Relaxed point defects in CaY2Te3 (P-3m1)

Each is one defect in a periodic cell, named by the atoms that it adds and removes. Nearby atoms may have rearranged, and its site needn't be the most stable one. Unless it was free, the lattice is the bulk crystal's, which may come from another functional.

One Te vacancy (Ca9Te26Y18), relaxed in r2SCAN+rVV10:
53
Lattice="6.5881 -3.8037 -10.6949 0 7.6073 -10.6949 6.5881 3.8037 10.6949" pbc="T T T"
Y 6.588 2.178 -14.886
Y 4.471 5.053 -14.375
Y 8.705 5.053 -14.375
Te 6.588 -1.274 -12.618
Te 4.432 2.526 -12.563
Te 8.744 2.526 -12.563
Te 2.217 6.324 -12.561
Te 10.958 6.324 -12.561
Te 6.588 6.375 -12.447
Ca 4.477 -0.001 -10.695
Ca 8.699 -0.001 -10.695
Ca 6.588 3.788 -10.669
Te 6.588 1.272 -8.772
Te 4.37 5.085 -8.829
Te 8.806 5.085 -8.829
Y 4.365 2.576 -6.997
Y 8.81 2.576 -6.997
Y 6.588 6.328 -6.997
Y 2.117 6.356 -7.015
Y 11.059 6.356 -7.015
Y 6.588 -2.181 -6.504
Te 4.487 -0.03 -5.411
Te 8.689 -0.03 -5.411
Te 2.101 3.831 -5.284
Te 6.588 3.79 -5.314
Te 11.075 3.831 -5.284
Te 4.394 7.606 -5.348
Te 8.782 7.606 -5.348
Y 2.222 1.225 -3.698
Y 10.954 1.225 -3.698
Y 4.357 5.084 -3.703
Y 8.819 5.084 -3.703
Y 6.588 8.884 -3.698
Y 6.588 1.233 -3.633
Te 6.588 6.324 -1.871
Te 4.374 2.545 -1.834
Te 8.801 2.545 -1.834
Ca 4.376 0.01 0.028
Ca 8.8 0.01 0.028
Ca 6.588 3.802 0
Ca 4.376 7.595 -0.028
Ca 8.8 7.595 -0.028
Te 4.374 5.06 1.834
Te 8.801 5.06 1.834
Te 6.588 8.837 1.751
Te 2.155 1.276 1.868
Te 6.588 1.281 1.871
Te 11.021 1.276 1.868
Y 6.588 6.372 3.633
Y 4.357 2.521 3.702
Y 8.819 2.521 3.702
Te 6.588 3.815 5.314
Ca 6.588 3.817 10.669
